Relaxed surfaces of SrS2La2Bi6Y5Ni (R3m)

Miller indices refer to the conventional cell with roughly a = 4.4 Å, c = 86.4 Å. A slab's termination, or an adsorbate's site, needn't be the most stable one. Unless it was free, the lattice is the bulk crystal's, which may come from another functional.

A (1 0 -1 16) slab (18 Bi, 6 La, 3 Ni, 6 S, 3 Sr and 15 Y atoms), relaxed in RPBE with the first 17 atoms held:
51
Lattice="4.5194 0 0 0 36.0297 0 0 0 23.8139" pbc="T T F"
Ni 2.26 9.026 11.01
Bi 2.26 24.879 12.546
Bi 2.26 29.391 12.54
La 0 31.762 12.456
Sr 0 0.005 12.62
Bi 2.26 11.235 12.641
Y 0 13.607 12.556
Bi 2.26 15.835 12.573
Y 0 18.112 12.554
Bi 2.26 20.358 12.559
Y 0 22.622 12.55
Y 0 27.12 12.554
S 2.26 33.865 12.562
S 2.26 2.15 12.696
Bi 2.26 6.629 12.714
Y 0 8.852 12.734
La 0 4.251 12.804
Ni 0 6.638 8.221
Bi 0 4.174 9.128
Bi 0 13.613 9.242
Bi 0 18.114 9.221
Bi 0 22.624 9.206
Bi 0 27.139 9.165
Bi 0 9.022 9.31
La 2.26 29.515 9.406
Y 2.26 11.402 9.525
Y 2.26 15.885 9.514
Y 2.26 20.376 9.5
Y 2.26 24.865 9.49
S 0 31.664 9.463
Y 2.26 6.481 9.627
Sr 2.26 33.822 9.6
S 0 35.951 9.594
La 2.26 1.96 9.782
Ni 0 11.287 14.211
La 2.26 33.941 15.472
Sr 2.26 2.173 15.643
Y 2.26 15.848 15.613
Y 2.26 20.363 15.617
Y 2.26 24.87 15.603
Y 2.26 29.36 15.603
S 0 36.021 15.66
S 0 4.374 15.793
La 2.26 6.52 15.844
Y 2.26 11.26 15.882
Bi 0 13.55 15.916
Bi 0 18.084 15.908
Bi 0 22.613 15.894
Bi 0 27.13 15.893
Bi 0 31.632 15.938
Bi 0 8.971 16.087

A (1 0 -1 16) slab (18 Bi, 6 La, 3 Ni, 6 S, 3 Sr and 15 Y atoms), relaxed in RPBE with the first 19 atoms held:
51
Lattice="4.5194 0 0 0 36.0297 0 0 0 23.8139" pbc="T T F"
Ni 0 6.638 6.971
Bi 0 4.174 7.878
Bi 0 27.139 7.915
Bi 0 13.613 7.992
Bi 0 18.114 7.971
Bi 0 22.624 7.956
Bi 0 9.022 8.06
Y 2.26 24.865 8.24
La 2.26 29.515 8.156
S 0 31.664 8.213
Y 2.26 11.402 8.275
Y 2.26 15.885 8.264
Y 2.26 20.376 8.25
S 0 35.951 8.344
Y 2.26 6.481 8.377
Sr 2.26 33.822 8.35
La 2.26 1.96 8.532
Ni 2.26 9.026 9.76
La 0 31.762 11.206
Y 0 13.6 11.318
Bi 2.26 15.85 11.32
Y 0 18.12 11.314
Bi 2.26 20.366 11.311
Y 0 22.628 11.301
Bi 2.26 24.879 11.291
Y 0 27.123 11.286
Bi 2.26 29.37 11.293
S 2.26 33.851 11.335
S 2.26 2.146 11.401
La 0 4.243 11.406
Bi 2.26 6.655 11.43
Bi 2.26 11.236 11.424
Sr 0 36.016 11.379
Y 0 8.881 11.499
Ni 0 11.289 12.99
La 2.26 33.945 14.237
Sr 2.26 2.191 14.341
Y 2.26 24.874 14.349
S 0 0 14.404
Y 2.26 15.855 14.362
Y 2.26 20.369 14.37
Y 2.26 29.359 14.354
S 0 4.381 14.463
La 2.26 6.503 14.55
Bi 0 22.618 14.645
Bi 0 27.131 14.636
Y 2.26 11.262 14.663
Bi 0 13.557 14.682
Bi 0 18.09 14.664
Bi 0 31.632 14.685
Bi 0 8.967 14.843

A (1 0 -1 16) slab with H added as an adsorbate (36 Bi, 1 H, 12 La, 6 Ni, 12 S, 6 Sr and 30 Y atoms), relaxed in RPBE with the first 66 atoms held:
103
Lattice="9.0388 0 0 0 36.0297 0 0 0 23.8139" pbc="T T F"
Bi 0 8.971 6.476
Bi 4.519 8.971 6.476
Bi 0 13.55 6.648
Bi 4.519 13.55 6.648
Bi 0 31.632 6.626
Bi 4.519 31.632 6.626
La 2.26 6.52 6.72
La 6.779 6.52 6.72
Y 2.26 11.26 6.682
Y 6.779 11.26 6.682
Bi 0 18.084 6.656
Bi 4.519 18.084 6.656
Bi 0 22.613 6.67
Bi 4.519 22.613 6.67
Bi 0 27.13 6.671
Bi 4.519 27.13 6.671
S 0 4.374 6.771
S 4.519 4.374 6.771
Sr 2.26 2.173 6.921
Sr 6.779 2.173 6.921
Y 2.26 20.363 6.947
Y 6.779 20.363 6.947
S 0 36.021 6.904
S 4.519 36.021 6.904
Y 2.26 15.848 6.951
Y 6.779 15.848 6.951
Y 2.26 24.87 6.961
Y 6.779 24.87 6.961
Y 2.26 29.36 6.961
Y 6.779 29.36 6.961
La 2.26 33.941 7.092
La 6.779 33.941 7.092
Ni 0 11.287 8.353
Ni 4.519 11.287 8.353
La 0 4.251 9.76
La 4.519 4.251 9.76
Y 0 8.852 9.83
Y 4.519 8.852 9.83
Sr 0 0.005 9.944
Sr 4.519 0.005 9.944
S 2.26 2.15 9.868
S 6.779 2.15 9.868
Bi 2.26 6.629 9.85
Bi 6.779 6.629 9.85
Bi 2.26 11.235 9.922
Bi 6.779 11.235 9.922
Y 0 13.607 10.008
Y 4.519 13.607 10.008
Bi 2.26 15.835 9.991
Bi 6.779 15.835 9.991
Y 0 18.112 10.009
Y 4.519 18.112 10.009
Bi 2.26 20.358 10.005
Bi 6.779 20.358 10.005
Y 0 22.622 10.014
Y 4.519 22.622 10.014
Bi 2.26 24.879 10.018
Bi 6.779 24.879 10.018
Y 0 27.12 10.01
Y 4.519 27.12 10.01
Bi 2.26 29.391 10.023
Bi 6.779 29.391 10.023
S 2.26 33.865 10.002
S 6.779 33.865 10.002
La 0 31.762 10.108
La 4.519 31.762 10.108
Ni 6.769 9.045 11.57
Ni 2.259 9.062 11.583
La 2.256 1.991 12.796
La 6.803 1.961 12.792
Y 2.338 6.473 12.988
Y 6.782 6.523 12.977
Y 6.785 11.387 13.047
Sr 2.264 33.83 12.968
Sr 6.78 33.822 12.967
S 0.011 35.951 12.978
S 4.522 35.951 12.964
Y 2.244 11.382 13.054
Y 2.261 15.878 13.051
Y 6.774 15.877 13.051
Y 2.258 20.375 13.063
Y 6.779 20.375 13.063
Y 2.26 24.864 13.073
Y 6.778 24.864 13.073
S 0.001 31.661 13.101
S 4.521 31.662 13.101
Bi 9.014 8.972 13.249
La 2.259 29.514 13.159
La 6.78 29.513 13.159
Bi 9.024 4.239 13.264
Bi 4.536 9.014 13.268
Bi 4.515 13.602 13.312
Bi 9.037 13.612 13.319
Bi 4.519 18.114 13.34
Bi 9.037 18.111 13.337
Bi 4.567 4.178 13.406
Bi -0.001 22.625 13.355
Bi 4.519 22.624 13.354
Bi 0 27.139 13.397
Bi 4.519 27.14 13.397
Ni 4.545 6.639 14.441
Ni 0.276 6.67 14.465
H 1.754 6.487 15.139

A (1 0 -1 16) slab with H added as an adsorbate (36 Bi, 1 H, 12 La, 6 Ni, 12 S, 6 Sr and 30 Y atoms), relaxed in RPBE with the first 38 atoms held:
103
Lattice="9.0388 0 0 0 36.0297 0 0 0 23.8139" pbc="T T F"
Ni 0 6.638 6.971
Ni 4.519 6.638 6.971
Bi 0 4.174 7.878
Bi 4.519 4.174 7.878
Bi 0 27.139 7.915
Bi 4.519 27.139 7.915
Bi 0 13.613 7.992
Bi 4.519 13.613 7.992
Bi 0 18.114 7.971
Bi 4.519 18.114 7.971
Bi 0 22.624 7.956
Bi 4.519 22.624 7.956
Bi 0 9.022 8.06
Bi 4.519 9.022 8.06
Y 2.26 24.865 8.24
Y 6.779 24.865 8.24
La 2.26 29.515 8.156
La 6.779 29.515 8.156
S 0 31.664 8.213
S 4.519 31.664 8.213
Y 2.26 11.402 8.275
Y 6.779 11.402 8.275
Y 2.26 15.885 8.264
Y 6.779 15.885 8.264
Y 2.26 20.376 8.25
Y 6.779 20.376 8.25
S 0 35.951 8.344
S 4.519 35.951 8.344
Y 2.26 6.481 8.377
Y 6.779 6.481 8.377
Sr 2.26 33.822 8.35
Sr 6.779 33.822 8.35
La 2.26 1.96 8.532
La 6.779 1.96 8.532
Ni 2.26 9.026 9.76
Ni 6.779 9.026 9.76
La 0 31.762 11.206
La 4.519 31.762 11.206
Y 0 13.645 11.296
Y 4.519 13.623 11.3
Bi 2.265 15.878 11.316
Bi 6.774 15.878 11.316
Y 0 18.14 11.308
Y 4.519 18.144 11.309
Bi 2.259 20.381 11.31
Bi 6.78 20.381 11.31
Y 0 22.641 11.297
Y 4.519 22.639 11.297
Bi 2.26 24.887 11.289
Bi 6.779 24.887 11.289
Y 0 27.127 11.284
Y 4.519 27.127 11.284
Bi 2.26 29.374 11.291
Bi 6.779 29.374 11.291
S 2.259 33.844 11.329
S 6.78 33.844 11.329
S 2.278 2.139 11.387
S 6.761 2.139 11.387
La 0 4.256 11.38
Bi 2.257 11.267 11.406
Bi 6.781 11.267 11.406
Sr 0 35.991 11.373
Sr 4.519 35.989 11.375
La 4.519 4.272 11.458
Bi 2.255 6.667 11.485
Bi 6.784 6.667 11.485
Y 0 8.907 11.493
Y 4.519 8.894 11.522
Ni 0 11.34 12.966
Ni 4.519 11.319 12.971
La 2.254 33.907 14.238
La 6.784 33.907 14.238
Sr 2.281 2.141 14.336
Sr 6.758 2.141 14.336
S 0 4.151 14.275
Y 2.259 24.879 14.347
Y 6.78 24.879 14.347
S 4.519 4.322 14.427
Y 2.252 15.893 14.357
Y 6.787 15.893 14.357
Y 2.262 20.391 14.368
Y 6.777 20.391 14.368
Y 2.261 29.346 14.352
Y 6.778 29.346 14.352
S 0 35.977 14.395
S 4.519 35.983 14.4
Y 2.29 11.317 14.647
Y 6.749 11.317 14.647
Bi 4.519 13.612 14.649
Bi 0 22.631 14.641
Bi 4.519 22.632 14.643
Bi 0 27.128 14.635
Bi 4.519 27.127 14.633
La 2.021 6.536 14.702
La 7.018 6.536 14.702
Bi 0 9.155 14.749
Bi 0 13.6 14.651
Bi 0 18.124 14.661
Bi 4.519 18.115 14.66
Bi 0 31.605 14.693
Bi 4.519 31.611 14.691
Bi 4.519 8.964 14.85
H 0 6.502 15.848

A (1 0 -1 16) slab with H added as an adsorbate (36 Bi, 1 H, 12 La, 6 Ni, 12 S, 6 Sr and 30 Y atoms), relaxed in RPBE with the first 66 atoms held:
103
Lattice="9.0388 0 0 0 36.0297 0 0 0 23.8139" pbc="T T F"
Bi 0 8.971 6.476
Bi 4.519 8.971 6.476
Bi 0 13.55 6.648
Bi 4.519 13.55 6.648
Bi 0 31.632 6.626
Bi 4.519 31.632 6.626
La 2.26 6.52 6.72
La 6.779 6.52 6.72
Y 2.26 11.26 6.682
Y 6.779 11.26 6.682
Bi 0 18.084 6.656
Bi 4.519 18.084 6.656
Bi 0 22.613 6.67
Bi 4.519 22.613 6.67
Bi 0 27.13 6.671
Bi 4.519 27.13 6.671
S 0 4.374 6.771
S 4.519 4.374 6.771
Sr 2.26 2.173 6.921
Sr 6.779 2.173 6.921
Y 2.26 20.363 6.947
Y 6.779 20.363 6.947
S 0 36.021 6.904
S 4.519 36.021 6.904
Y 2.26 15.848 6.951
Y 6.779 15.848 6.951
Y 2.26 24.87 6.961
Y 6.779 24.87 6.961
Y 2.26 29.36 6.961
Y 6.779 29.36 6.961
La 2.26 33.941 7.092
La 6.779 33.941 7.092
Ni 0 11.287 8.353
Ni 4.519 11.287 8.353
La 0 4.251 9.76
La 4.519 4.251 9.76
Y 0 8.852 9.83
Y 4.519 8.852 9.83
Sr 0 0.005 9.944
Sr 4.519 0.005 9.944
S 2.26 2.15 9.868
S 6.779 2.15 9.868
Bi 2.26 6.629 9.85
Bi 6.779 6.629 9.85
Bi 2.26 11.235 9.922
Bi 6.779 11.235 9.922
Y 0 13.607 10.008
Y 4.519 13.607 10.008
Bi 2.26 15.835 9.991
Bi 6.779 15.835 9.991
Y 0 18.112 10.009
Y 4.519 18.112 10.009
Bi 2.26 20.358 10.005
Bi 6.779 20.358 10.005
Y 0 22.622 10.014
Y 4.519 22.622 10.014
Bi 2.26 24.879 10.018
Bi 6.779 24.879 10.018
Y 0 27.12 10.01
Y 4.519 27.12 10.01
Bi 2.26 29.391 10.023
Bi 6.779 29.391 10.023
S 2.26 33.865 10.002
S 6.779 33.865 10.002
La 0 31.762 10.108
La 4.519 31.762 10.108
Ni 6.779 9.005 11.601
Ni 2.26 9.075 11.57
La 2.26 2.017 12.799
La 6.779 1.989 12.794
Y 2.26 6.441 12.862
Sr 2.26 33.842 12.966
Sr 6.779 33.835 12.964
S 0.003 35.97 12.972
S 4.516 35.97 12.972
Y 6.779 6.549 13.077
Y 2.26 11.38 13.056
Y 6.779 11.354 13.054
Y 2.26 15.867 13.051
Y 6.779 15.872 13.05
Y 2.26 20.371 13.063
Y 6.779 20.37 13.064
Y 2.26 24.865 13.074
Y 6.779 24.865 13.074
S 0 31.67 13.101
S 4.52 31.67 13.101
La 2.26 29.516 13.159
La 6.779 29.515 13.159
Bi 0.009 8.964 13.273
Bi 4.51 8.964 13.273
Bi 4.525 13.595 13.315
Bi 9.033 13.595 13.315
Bi 0.001 18.106 13.338
Bi 4.518 18.106 13.338
Bi 4.558 4.249 13.351
Bi 9 4.249 13.351
Bi 0 22.622 13.354
Bi 4.52 22.622 13.354
Bi 0 27.141 13.397
Bi 4.519 27.141 13.397
Ni 0.422 6.662 14.562
Ni 4.098 6.662 14.562
H 2.26 6.637 15.056

A (1 0 -1 16) slab with H added as an adsorbate (36 Bi, 1 H, 12 La, 6 Ni, 12 S, 6 Sr and 30 Y atoms), relaxed in RPBE with the first 66 atoms held:
103
Lattice="9.0388 0 0 0 36.0297 0 0 0 23.8139" pbc="T T F"
Bi 0 8.971 6.476
Bi 4.519 8.971 6.476
Bi 0 13.55 6.648
Bi 4.519 13.55 6.648
Bi 0 31.632 6.626
Bi 4.519 31.632 6.626
La 2.26 6.52 6.72
La 6.779 6.52 6.72
Y 2.26 11.26 6.682
Y 6.779 11.26 6.682
Bi 0 18.084 6.656
Bi 4.519 18.084 6.656
Bi 0 22.613 6.67
Bi 4.519 22.613 6.67
Bi 0 27.13 6.671
Bi 4.519 27.13 6.671
S 0 4.374 6.771
S 4.519 4.374 6.771
Sr 2.26 2.173 6.921
Sr 6.779 2.173 6.921
Y 2.26 20.363 6.947
Y 6.779 20.363 6.947
S 0 36.021 6.904
S 4.519 36.021 6.904
Y 2.26 15.848 6.951
Y 6.779 15.848 6.951
Y 2.26 24.87 6.961
Y 6.779 24.87 6.961
Y 2.26 29.36 6.961
Y 6.779 29.36 6.961
La 2.26 33.941 7.092
La 6.779 33.941 7.092
Ni 0 11.287 8.353
Ni 4.519 11.287 8.353
La 0 4.251 9.76
La 4.519 4.251 9.76
Y 0 8.852 9.83
Y 4.519 8.852 9.83
Sr 0 0.005 9.944
Sr 4.519 0.005 9.944
S 2.26 2.15 9.868
S 6.779 2.15 9.868
Bi 2.26 6.629 9.85
Bi 6.779 6.629 9.85
Bi 2.26 11.235 9.922
Bi 6.779 11.235 9.922
Y 0 13.607 10.008
Y 4.519 13.607 10.008
Bi 2.26 15.835 9.991
Bi 6.779 15.835 9.991
Y 0 18.112 10.009
Y 4.519 18.112 10.009
Bi 2.26 20.358 10.005
Bi 6.779 20.358 10.005
Y 0 22.622 10.014
Y 4.519 22.622 10.014
Bi 2.26 24.879 10.018
Bi 6.779 24.879 10.018
Y 0 27.12 10.01
Y 4.519 27.12 10.01
Bi 2.26 29.391 10.023
Bi 6.779 29.391 10.023
S 2.26 33.865 10.002
S 6.779 33.865 10.002
La 0 31.762 10.108
La 4.519 31.762 10.108
Ni 2.272 9.043 11.571
Ni 6.767 9.043 11.571
La 2.239 1.971 12.785
La 6.8 1.971 12.785
Y 2.195 6.519 13.012
Y 6.844 6.519 13.012
Y 2.26 11.407 13.041
Y 6.778 11.407 13.041
Y 2.26 15.888 13.05
Y 6.779 15.888 13.05
Sr 2.26 33.822 12.968
Sr 6.779 33.822 12.968
S 0 35.938 12.986
S 4.519 35.949 12.956
Y 2.26 20.378 13.063
Y 6.779 20.378 13.063
Y 2.26 24.865 13.073
Y 6.779 24.865 13.073
S 0 31.656 13.1
S 4.519 31.662 13.1
Bi 0 4.205 13.181
Bi 0 9.028 13.203
La 2.259 29.511 13.159
La 6.78 29.511 13.159
Bi 4.519 9.019 13.258
Bi 0 13.616 13.322
Bi 4.519 13.616 13.316
Bi 0 18.116 13.339
Bi 4.519 18.116 13.341
Bi 4.519 4.2 13.382
Bi 0 22.625 13.356
Bi 4.519 22.624 13.355
Bi 0 27.138 13.396
Bi 4.519 27.139 13.398
Ni 4.519 6.637 14.35
Ni 0 6.792 14.63
H 0 5.877 15.835
